Relaxed point defects in Cu2CdSnTe2S2 (C2)

Each is one defect in a periodic cell, named by the atoms that it adds and removes. Nearby atoms may have rearranged, and its site needn't be the most stable one. Unless it was free, the lattice is the bulk crystal's, which may come from another functional.

One S vacancy (Cd8Cu16S15Sn8Te16), relaxed in r2SCAN+rVV10:
63
Lattice="-5.1699 0 10.5794 2.5849 -11.7331 -5.2897 18.0658 -23.4662 -10.5886" pbc="T T T"
Cu 15.62 -29.317 -12.186
Cd 18.014 -32.495 -10.66
Cd 17.961 -26.553 -10.538
Te 15.899 -30.743 -10.008
Te 15.893 -24.817 -9.942
Cu 14.06 -20.521 -8.977
Cu 14.084 -26.366 -8.948
S 12.366 -24.925 -8.532
S 12.379 -19.036 -8.525
Sn 16.753 -34.955 -7.93
Sn 16.734 -29.182 -7.895
Sn 10.362 -20.306 -7.891
S 14.755 -22.034 -7.436
S 8.382 -18.885 -7.415
S 14.73 -27.843 -7.347
Cu 13.066 -29.329 -6.885
Cu 13.084 -23.497 -6.916
Te 11.246 -21.95 -5.86
Te 11.227 -16.024 -5.869
Te 4.701 -13.198 -5.91
Cd 9.008 -11.883 -5.313
Cd 9.087 -17.697 -5.239
Te 13.32 -30.737 -4.714
Te 13.315 -24.856 -4.698
Te 6.86 -16.073 -4.732
Cu 5.632 -12.073 -3.863
Cu 11.47 -26.38 -3.686
Cu 11.498 -20.541 -3.657
S 9.769 -24.927 -3.23
S 9.805 -19.06 -3.207
Sn 1.535 -11.12 -2.966
Sn 14.198 -29.067 -2.705
Sn 7.733 -20.301 -2.622
Sn 7.78 -14.513 -2.65
S 12.137 -27.847 -2.077
S 5.665 -19.024 -2.076
S 12.12 -21.988 -2.01
S 5.731 -13.262 -2.021
Cu 10.45 -23.499 -1.582
Cu 3.917 -14.608 -1.637
Cu 4.29 -8.288 -1.046
Te 2.158 -12.912 -0.814
Te 8.607 -21.938 -0.584
Te 8.631 -16.093 -0.564
Te 2.068 -7.224 -0.58
Cd 6.414 -17.72 0.004
Cd 6.482 -11.868 0
Te 4.258 -16.012 0.519
Te 4.301 -10.194 0.586
Cu 2.392 -11.737 1.5
Cu 2.41 -5.834 1.603
S 0.746 -10.241 2.054
S 0.703 -4.413 2.102
Sn 5.131 -14.459 2.631
S 3.087 -13.15 3.159
Cu 1.365 -8.724 3.633
Cu 1.438 -14.65 3.659
Te -0.55 -7.393 4.774
Cd -2.496 -2.929 5.203
Cd -2.669 -9.174 5.58
Te 1.709 -10.116 5.852
Cu -0.17 -5.799 6.777
S -1.825 -4.323 7.292
